Relaxed structures: Fm-3m LaN(100) on I-42d CuGaS2(101)

7 cells of LaN(100) on 3 of CuGaS2(101), with [001] along [010]; the film is strained by +0.3% and −5.0% in the plane and +2.0% along its normal. The learned potential PET-MAD placed the film on the substrate, for up to three pairs of terminations. DFT then relaxed up to 6 Å on each side of the interface, with the rest of the substrate held and the rest of the film rigid, and the same atoms of each slab alone.

The strained slab of Fm-3m LaN(100) alone (63 La and 63 N atoms), relaxed in r2SCAN+rVV10:
126
Lattice="5.3055 0 0 -2.6528 17.5959 0 0 0 34.56" pbc="T T F"
La 2.917 0.482 6.527
La 0.264 2.995 6.527
La 2.917 5.509 6.527
La 0.264 8.023 6.527
La 2.917 10.537 6.527
La 0.264 13.05 6.527
La 2.917 15.564 6.527
N 0.473 0.481 6.707
N 3.126 2.995 6.707
N 0.473 5.509 6.707
N 3.126 8.022 6.706
N 0.473 10.536 6.706
N 3.126 13.05 6.706
N 0.473 15.564 6.706
N 2.971 0.482 9.022
N 0.319 2.995 9.022
N 2.971 5.509 9.022
N 0.319 8.023 9.021
N 2.971 10.537 9.021
N 0.319 13.05 9.022
N -2.334 15.564 9.021
La 0.31 0.482 9.141
La 2.963 2.995 9.141
La 0.31 5.509 9.141
La 2.963 8.023 9.141
La 0.31 10.537 9.141
La 2.963 13.05 9.141
La 0.31 15.564 9.141
N 0.327 0.482 11.889
La 2.979 0.482 11.889
La 0.327 2.995 11.889
N 2.979 2.995 11.889
N 0.327 5.509 11.889
La 2.979 5.509 11.889
La 0.327 8.023 11.889
N 2.979 8.023 11.889
N 0.327 10.537 11.889
La 2.979 10.537 11.889
La 0.327 13.05 11.889
N 2.979 13.05 11.889
La -2.326 15.564 11.889
N 0.327 15.564 11.889
La 0.327 0.482 14.587
N 2.979 0.482 14.587
N 0.327 2.995 14.587
La 2.979 2.995 14.587
La 0.327 5.509 14.587
N 2.979 5.509 14.587
N 0.327 8.023 14.587
La 2.979 8.023 14.587
La 0.327 10.537 14.587
N 2.979 10.537 14.587
N 0.327 13.05 14.587
La 2.979 13.05 14.587
N -2.326 15.564 14.587
La 0.327 15.564 14.587
N 0.327 0.482 17.284
La 2.979 0.482 17.284
La 0.327 2.995 17.284
N 2.979 2.995 17.284
N 0.327 5.509 17.284
La 2.979 5.509 17.284
La 0.327 8.023 17.284
N 2.979 8.023 17.284
N 0.327 10.537 17.284
La 2.979 10.537 17.284
La 0.327 13.05 17.284
N 2.979 13.05 17.284
La -2.326 15.564 17.284
N 0.327 15.564 17.284
La 0.327 0.482 19.982
N 2.979 0.482 19.982
N 0.327 2.995 19.982
La 2.979 2.995 19.982
La 0.327 5.509 19.982
N 2.979 5.509 19.982
N 0.327 8.023 19.982
La 2.979 8.023 19.982
La 0.327 10.537 19.982
N 2.979 10.537 19.982
N 0.327 13.05 19.982
La 2.979 13.05 19.982
N -2.326 15.564 19.982
La 0.327 15.564 19.982
N 0.327 0.482 22.68
La 2.979 0.482 22.68
La 0.327 2.995 22.68
N 2.979 2.995 22.68
N 0.327 5.509 22.68
La 2.979 5.509 22.68
La 0.327 8.023 22.68
N 2.979 8.023 22.68
N 0.327 10.537 22.68
La 2.979 10.537 22.68
La 0.327 13.05 22.68
N 2.979 13.05 22.68
La -2.326 15.564 22.68
N 0.327 15.564 22.68
La 0.333 0.482 25.305
La 2.986 2.996 25.305
La 0.333 5.51 25.305
La 2.986 8.024 25.305
La 0.333 10.537 25.305
La 2.986 13.051 25.305
La 0.333 15.565 25.305
N 2.971 0.484 25.396
N 0.318 2.997 25.396
N 2.971 5.511 25.396
N 0.318 8.025 25.396
N 2.971 10.539 25.396
N 0.318 13.052 25.396
N -2.334 15.566 25.396
N 0.331 0.479 27.78
N 2.984 2.993 27.78
N 0.331 5.507 27.78
N 2.984 8.021 27.78
N 0.331 10.534 27.78
N 2.984 13.048 27.78
N 0.331 15.562 27.78
La 2.979 0.482 27.895
La 0.327 2.996 27.895
La 2.979 5.51 27.895
La 0.327 8.023 27.895
La 2.979 10.537 27.895
La 0.327 13.051 27.895
La -2.326 15.564 27.895

The interface (30 Cu, 30 Ga, 63 La, 63 N and 60 S atoms), relaxed in r2SCAN+rVV10:
246
Lattice="5.3055 0 0 -2.6528 17.5959 0 0 0 60.48" pbc="T T F"
S 3.659 1.563 7.087
S 1.006 7.428 7.087
S -1.647 13.293 7.087
Cu 5.232 0.267 7.641
Cu 2.58 6.132 7.641
Cu -0.073 11.998 7.641
Cu -0.305 2.854 8.293
Cu 2.348 8.719 8.293
Cu -0.305 14.585 8.293
S 4.074 4.95 8.593
S 1.422 10.816 8.593
S -1.231 16.681 8.593
Ga 2.738 0.956 9.044
Ga 0.085 6.821 9.044
Ga 2.738 12.686 9.044
S 1.361 2.685 9.75
S 4.013 8.55 9.75
S 1.361 14.416 9.75
Ga 2.645 4.486 10.339
Ga -0.008 10.351 10.339
Ga 2.645 16.216 10.339
S 3.971 0.38 10.923
S 1.318 6.245 10.923
S -1.335 12.111 10.923
Cu 0.001 2.138 11.501
Cu 2.654 8.004 11.501
Cu 0.001 13.869 11.501
S 3.982 3.899 12.1
S 1.329 9.764 12.1
S -1.324 15.629 12.1
Cu 0 5.665 12.692
Cu 2.653 11.53 12.692
Cu 0 17.395 12.692
S 1.326 1.565 13.281
S 3.979 7.43 13.281
S 1.326 13.295 13.281
Ga 2.653 3.332 13.875
Ga 0 9.197 13.875
Ga 2.653 15.063 13.875
S 1.324 5.098 14.466
S -1.329 10.964 14.466
S 1.324 16.829 14.466
Ga 0 0.999 15.057
Ga 2.653 6.865 15.057
Ga 0 12.73 15.057
S 3.979 2.767 15.651
S 1.326 8.632 15.651
S -1.326 14.497 15.651
Cu 0 4.532 16.24
Cu 2.653 10.397 16.24
Cu 0 16.262 16.24
S 1.329 0.433 16.832
S 3.982 6.298 16.832
S 1.329 12.164 16.832
Cu 2.653 2.199 17.423
Cu 0 8.065 17.423
Cu 2.653 13.93 17.423
S 1.326 3.964 18.013
S -1.326 9.83 18.013
S 1.326 15.695 18.013
Ga 2.653 5.732 18.606
Ga 0 11.597 18.606
Ga 2.653 17.462 18.606
S 3.977 1.633 19.198
S 1.324 7.498 19.198
S -1.329 13.363 19.198
Ga 0 3.399 19.789
Ga 2.653 9.264 19.789
Ga 0 15.13 19.789
S 3.979 5.166 20.383
S 1.326 11.032 20.383
S -1.326 16.897 20.383
Cu 2.653 1.066 20.972
Cu 0 6.931 20.972
Cu 2.653 12.797 20.972
S 1.329 2.832 21.564
S 3.982 8.698 21.564
S 1.329 14.563 21.564
Cu 2.653 4.599 22.155
Cu 0 10.464 22.155
Cu 2.653 16.329 22.155
S 3.979 0.499 22.744
S 1.326 6.364 22.744
S -1.326 12.229 22.744
Ga 0 2.266 23.338
Ga 2.653 8.131 23.338
Ga 0 13.997 23.338
S 3.977 4.032 23.93
S 1.324 9.898 23.93
S -1.329 15.763 23.93
Ga -0.002 5.814 24.493
Ga 2.648 11.676 24.525
Ga 0.04 17.485 24.515
S 1.334 1.642 25.107
S 3.975 7.545 25.101
S 1.31 13.428 25.139
Cu -0.068 9.355 25.643
Cu 2.612 3.443 25.731
Cu 2.701 15.138 25.769
S 1.3 5.237 26.266
S -1.301 11.143 26.255
S 1.346 16.936 26.308
Cu 2.691 6.975 26.9
Cu 0.134 1.044 26.986
Cu 0.082 12.828 27.008
S 1.353 8.757 27.278
S 4.087 2.843 27.365
S -1.367 14.504 27.597
Ga -0.149 4.82 28.006
Ga 2.686 10.45 27.995
Ga -0.043 16.282 28.003
Ga 2.154 2.446 28.362
S 3.922 6.489 28.738
S 1.382 12.186 28.805
S 1.335 0.44 28.86
Ga 0.431 8.038 29.297
S 1.334 4.102 29.576
S -1.14 9.922 29.575
Ga 2.669 13.946 29.561
S 1.25 15.737 29.724
N 2.996 13.729 31.434
La 2.484 11.175 31.716
La 2.424 6.432 31.826
La -0.016 13.895 31.901
La 2.506 1.38 32.186
La -0.181 3.902 32.185
La -0.181 8.862 32.236
La 2.654 16.557 32.181
N 0.256 11.473 32.438
N 0.042 1.321 32.475
N 2.775 3.818 32.465
N 0.149 6.348 32.457
N 2.686 8.794 32.497
N -0.32 16.41 32.521
La -0.113 11.409 34.837
La -0.129 1.374 34.905
N 2.613 1.357 34.919
La 2.503 3.922 34.862
La -0.149 6.38 34.887
N -0.042 8.88 34.938
La 2.506 8.874 34.89
La 2.52 13.851 34.875
N 2.587 16.338 34.917
La -0.113 16.401 34.88
N -0.044 3.85 34.964
N 0.042 13.895 34.99
N 2.629 6.397 35.145
N 2.673 11.462 35.125
N -0.095 1.341 37.618
La 2.558 1.341 37.618
La -0.095 3.854 37.618
N 2.558 3.854 37.618
N -0.095 6.368 37.618
La 2.558 6.368 37.618
La -0.095 8.882 37.618
N 2.558 8.882 37.618
N -0.095 11.396 37.618
La 2.558 11.396 37.618
La -0.095 13.909 37.618
N 2.558 13.909 37.618
N -0.095 16.423 37.618
La 2.558 16.423 37.618
La -0.095 1.341 40.316
N 2.558 1.341 40.316
N -0.095 3.854 40.316
La 2.558 3.854 40.316
La -0.095 6.368 40.316
N 2.558 6.368 40.316
N -0.095 8.882 40.316
La 2.558 8.882 40.316
La -0.095 11.396 40.316
N 2.558 11.396 40.316
N -0.095 13.909 40.316
La 2.558 13.909 40.316
La -0.095 16.423 40.316
N 2.558 16.423 40.316
N -0.095 1.341 43.014
La 2.558 1.341 43.014
La -0.095 3.854 43.014
N 2.558 3.854 43.014
N -0.095 6.368 43.014
La 2.558 6.368 43.014
La -0.095 8.882 43.014
N 2.558 8.882 43.014
N -0.095 11.396 43.014
La 2.558 11.396 43.014
La -0.095 13.909 43.014
N 2.558 13.909 43.014
N -0.095 16.423 43.014
La 2.558 16.423 43.014
La -0.095 1.341 45.712
N 2.558 1.341 45.712
N -0.095 3.854 45.712
La 2.558 3.854 45.712
La -0.095 6.368 45.712
N 2.558 6.368 45.712
N -0.095 8.882 45.712
La 2.558 8.882 45.712
La -0.095 11.396 45.712
N 2.558 11.396 45.712
N -0.095 13.909 45.712
La 2.558 13.909 45.712
La -0.095 16.423 45.712
N 2.558 16.423 45.712
N -0.095 1.341 48.41
La 2.558 1.341 48.41
La -0.095 3.854 48.41
N 2.558 3.854 48.41
N -0.095 6.368 48.41
La 2.558 6.368 48.41
La -0.095 8.882 48.41
N 2.558 8.882 48.41
N -0.095 11.396 48.41
La 2.558 11.396 48.41
La -0.095 13.909 48.41
N 2.558 13.909 48.41
N -0.095 16.423 48.41
La 2.558 16.423 48.41
La -0.088 1.341 51.035
La 2.564 3.855 51.035
La -0.088 6.369 51.035
La 2.564 8.882 51.035
La -0.088 11.396 51.035
La 2.564 13.91 51.035
La -0.088 16.424 51.035
N 2.55 1.343 51.126
N -0.103 3.856 51.126
N 2.55 6.37 51.126
N -0.103 8.884 51.126
N 2.55 11.397 51.126
N -0.103 13.911 51.126
N 2.55 16.425 51.126
N -0.091 1.338 53.51
N 2.562 3.852 53.51
N -0.091 6.366 53.51
N 2.562 8.88 53.51
N -0.091 11.393 53.51
N 2.562 13.907 53.51
N -0.091 16.421 53.51
La 2.558 1.341 53.625
La -0.095 3.855 53.625
La 2.558 6.369 53.625
La -0.095 8.882 53.625
La 2.558 11.396 53.625
La -0.095 13.91 53.625
La 2.558 16.424 53.625
